Relaxed surfaces of NaFeCr4S8 (F-43m)

Miller indices refer to the conventional cell with roughly a = 10.2 Å. A slab's termination, or an adsorbate's site, needn't be the most stable one. Unless it was free, the lattice is the bulk crystal's, which may come from another functional.

A (100) slab (24 Cr, 6 Fe, 6 Na and 48 S atoms, net moment 42 μB), relaxed in r2SCAN with the first 30 atoms held:
84
Lattice="7.1817 0 0 0 14.3633 0 0 0 30.0546" pbc="T T F"
Na 3.591 3.591 12.488
Na 3.591 10.773 12.488
S 0 1.689 13.683
S 0 5.492 13.683
S 0 8.871 13.683
S 0 12.674 13.683
Cr 1.835 0 13.786
Cr 5.347 0 13.786
Cr 1.835 7.182 13.786
Cr 5.347 7.182 13.786
S 3.591 1.554 13.929
S 3.591 5.628 13.929
S 3.591 8.735 13.929
S 3.591 12.81 13.929
Fe 0 3.591 15.027
Fe 0 10.773 15.027
S 2.037 0 16.126
S 5.145 0 16.126
S 2.037 7.182 16.126
S 5.145 7.182 16.126
Cr 3.591 1.756 16.269
Cr 3.591 5.426 16.269
Cr 3.591 8.938 16.269
Cr 3.591 12.607 16.269
S 1.901 3.591 16.372
S 5.28 3.591 16.372
S 1.901 10.773 16.372
S 5.28 10.773 16.372
Na 0 0 17.566
Na 0 7.182 17.566
Na 0 0 7.197
S 3.591 1.967 8.702
S 3.591 5.226 8.738
S 3.591 9.137 8.737
S 3.591 12.395 8.701
S 0 2.068 8.778
S 0 5.216 8.804
S 0 9.146 8.804
S 0 12.295 8.778
Cr 1.796 3.645 8.926
Cr 5.385 3.645 8.926
Cr 1.796 10.717 8.925
Cr 5.385 10.717 8.925
Fe 3.591 0 9.92
Fe 3.591 7.181 9.955
Cr 0 1.801 11.201
S 1.503 3.597 11.153
S 5.678 3.597 11.153
Cr 0 5.394 11.193
Cr 0 8.969 11.192
S 1.503 10.766 11.153
S 5.678 10.766 11.153
Cr 0 12.562 11.2
S 1.683 -0.001 11.295
S 5.499 -0.001 11.295
S 1.688 7.182 11.317
S 5.494 7.182 11.317
S 3.591 1.905 18.75
S 3.591 5.258 18.731
S 3.591 12.459 18.748
S 3.591 9.086 18.756
S 0 2.085 18.912
Cr 1.791 3.585 18.874
Cr 5.39 3.585 18.874
S 0 5.1 18.924
S 0 9.28 18.893
Cr 1.796 10.783 18.859
Cr 5.386 10.783 18.859
S 0 12.284 18.915
Fe 3.591 0.004 20.127
Fe 3.591 7.135 20.052
Cr 0 1.825 21.144
Cr 0 9.002 21.117
Cr 0 12.609 21.142
Cr 0 5.347 21.159
S 1.617 0.008 21.319
S 5.564 0.008 21.319
S 1.592 3.601 21.267
S 5.589 3.601 21.267
S 1.656 7.224 21.331
S 5.526 7.224 21.331
S 1.585 10.79 21.279
S 5.597 10.79 21.279
Na 3.591 9.222 22.321

A (110) slab (12 Cr, 3 Fe, 3 Na and 24 S atoms, net moment 21 μB), relaxed in r2SCAN:
42
Lattice="7.1817 0 0 0 10.1564 0 0 0 25.8044" pbc="T T F"
S 0 6.107 7.641
S 0 1.489 7.79
Cr 0 3.877 8.029
Na 3.591 5.832 8.605
Fe 0 7.616 9.362
S 1.835 9 9.394
S 5.346 9 9.394
Cr 1.629 1.219 9.509
Cr 5.552 1.219 9.509
S 1.723 3.624 9.466
S 5.459 3.624 9.466
S 3.591 1.126 10.991
S 0 1.488 11.062
Cr 3.591 8.751 11.1
Cr 0 3.829 11.164
S 0 6.248 11.282
S 3.591 6.37 11.262
Fe 3.591 2.471 12.902
S 1.698 3.844 12.902
S 5.484 3.844 12.902
Cr 1.864 6.311 12.902
Cr 5.317 6.311 12.902
S 2.094 8.621 12.902
S 5.088 8.621 12.902
Na 0 9.892 12.902
S 0 6.248 14.522
S 3.591 6.37 14.542
Cr 0 3.829 14.641
S 0 1.488 14.743
Cr 3.591 8.751 14.705
S 3.591 1.126 14.814
Cr 1.629 1.219 16.295
Cr 5.552 1.219 16.295
S 1.723 3.624 16.338
S 5.459 3.624 16.338
Fe 0 7.616 16.443
S 1.835 9 16.41
S 5.346 9 16.41
Na 3.591 5.832 17.2
Cr 0 3.877 17.775
S 0 1.489 18.014
S 0 6.107 18.163

A (100) slab (12 Cr, 3 Fe, 3 Na and 24 S atoms, net moment 21 μB), relaxed in r2SCAN with the first 14 atoms held:
42
Lattice="7.1817 0 0 0 7.1817 0 0 0 28.86" pbc="T T F"
S 1.901 3.591 12.488
S 5.28 3.591 12.488
Cr 3.591 1.756 12.591
Cr 3.591 5.426 12.591
S 2.037 0 12.734
S 5.145 0 12.734
Fe 0 3.591 13.833
S 3.591 1.554 14.931
S 3.591 5.628 14.931
Cr 1.835 0 15.074
Cr 5.347 0 15.074
S 0 1.689 15.177
S 0 5.492 15.177
Na 3.591 3.591 16.372
S 1.616 0 7.569
S 5.565 0 7.569
S 1.587 3.591 7.606
S 5.595 3.591 7.606
Cr 0 1.803 7.732
Cr 0 5.378 7.732
Fe 3.591 0 8.734
S 0 2.096 9.958
Cr 1.799 3.591 9.973
Cr 5.383 3.591 9.973
S 0 5.086 9.958
S 3.591 1.903 10.129
S 3.591 5.279 10.129
Na 0 0 11.264
S 1.685 0 17.576
S 5.497 0 17.576
Cr 0 1.791 17.637
Cr 0 5.391 17.637
S 1.506 3.591 17.71
S 5.676 3.591 17.71
Fe 3.591 0 18.915
Cr 1.818 3.591 19.937
Cr 5.363 3.591 19.937
S 0 2.043 20.084
S 0 5.139 20.084
S 3.591 1.958 20.182
S 3.591 5.224 20.182
Na 0 0 21.641

A (311) slab (16 Cr, 4 Fe, 4 Na and 32 S atoms, net moment 28 μB), relaxed in r2SCAN with the first 20 atoms held:
56
Lattice="7.1817 0 0 -3.5908 11.9095 0 0 0 27.8151" pbc="T T F"
Cr 3.591 1.035 11.97
S 1.901 2.739 12.659
S 5.28 2.739 12.659
S 0 8.953 12.675
S 3.591 8.725 12.84
Na 0 6.496 13.11
Cr 3.591 4.355 13.535
Cr -1.756 10.297 13.467
Cr 1.756 10.297 13.467
Fe 0 2.165 13.875
S 0 11.764 14
S 3.591 11.782 14.281
S 2.037 5.882 14.413
S 5.145 5.882 14.413
Cr 3.591 7.531 15.032
S 3.591 3.539 15.738
S -1.901 9.235 15.721
S 1.901 9.235 15.721
S 0 3.312 15.902
Na 3.591 1.083 16.172
Cr 0 3.596 7.83
S 1.668 4.963 8.298
S 5.514 4.963 8.298
Cr 0 6.459 9.209
S 0 2.27 9.596
Na 3.591 10.608 9.56
S -1.665 8.159 9.689
S 1.665 8.159 9.689
S 3.591 2.236 9.851
Cr 1.819 3.717 10.446
Cr 5.363 3.717 10.446
Cr 0 9.706 10.597
Fe 3.591 7.529 10.845
S 0 5.126 11.037
S 3.591 5.23 11.219
S -1.605 11.312 11.27
S 1.605 11.312 11.27
Cr 1.822 4.914 16.555
Cr 5.36 4.914 16.555
Cr 3.591 10.795 16.56
Fe 0 8.645 16.949
S 3.591 6.397 17.132
S 0 6.405 17.206
S 1.508 0.469 17.4
S 5.673 0.469 17.4
Cr 0 2.14 18.135
S 1.731 3.728 18.686
S 5.45 3.728 18.686
S 3.591 9.906 18.839
S 0 9.823 18.936
Fe 3.591 2.719 19.277
Cr -1.819 11.393 19.412
Cr 1.819 11.393 19.412
Na 3.591 7.312 19.577
S 0 0.881 20.203
S 3.591 0.765 20.328

A (210) slab (20 Cr, 5 Fe, 5 Na and 40 S atoms, net moment 35 μB), relaxed in r2SCAN with the first 29 atoms held:
70
Lattice="10.1564 0 0 -5.0782 11.3552 0 0 0 27.5117" pbc="T T F"
Fe 2.539 1.136 11.485
S -1.195 5.076 11.952
Cr 3.781 10.825 12.04
S 1.44 11.017 11.976
Cr 1.298 5.122 12.09
S -3.884 10.687 12.086
S 3.638 5.186 12.282
Na 0 9.084 12.62
S 8.716 1.627 12.959
Cr 6.376 1.691 13.151
Cr 3.781 7.343 13.201
S 6.273 7.481 13.155
S 3.884 1.737 13.289
S 1.44 7.152 13.265
Fe -2.539 5.678 13.756
S 1.44 4.204 14.247
S 3.884 9.618 14.223
Cr 3.781 4.012 14.311
S 6.273 3.874 14.357
Cr -3.781 9.664 14.361
S -1.44 9.728 14.553
Na 0 2.271 14.891
S 3.638 6.169 15.23
S 6.273 0.668 15.426
Cr 1.298 6.233 15.422
S 1.44 0.339 15.536
Cr 3.781 0.53 15.472
S -1.195 6.279 15.56
Fe 2.539 10.22 16.027
S 3.961 7.427 7.656
S -1.555 7.501 7.754
Na 3.896 10.245 7.826
Cr 6.235 7.573 7.994
S 1.138 9.795 8.683
S -3.685 9.663 8.816
Cr -1.296 9.637 8.882
Fe 2.429 7.94 9.294
S 3.933 0.533 9.704
Na 4.364 4.377 9.819
Cr 6.343 0.529 9.935
S 8.737 0.676 9.889
S 1.066 6.224 9.872
S 6.457 6.376 9.89
Cr -1.301 6.46 9.901
S -1.568 8.501 10.815
S 6.489 2.702 10.893
Cr 8.896 2.746 11.027
S 1.151 2.884 10.979
Cr 6.267 8.539 10.989
S 3.837 8.584 11.067
S 3.834 2.77 16.415
Cr 6.26 2.81 16.544
S 1.148 8.462 16.522
Cr -1.275 8.654 16.502
S -3.668 8.669 16.584
S 8.574 2.855 16.68
Cr -1.311 4.885 17.615
S 6.451 4.979 17.607
S 1.085 5.078 17.605
S -1.418 10.724 17.595
Cr -3.806 10.841 17.589
S 3.911 10.832 17.763
Na 3.86 6.368 18.019
Fe 2.436 3.311 18.259
Cr 8.817 1.718 18.612
S 6.42 1.701 18.66
S 1.066 1.537 18.816
Cr 6.188 3.774 19.505
S -1.589 3.85 19.738
S 3.935 4.067 19.786
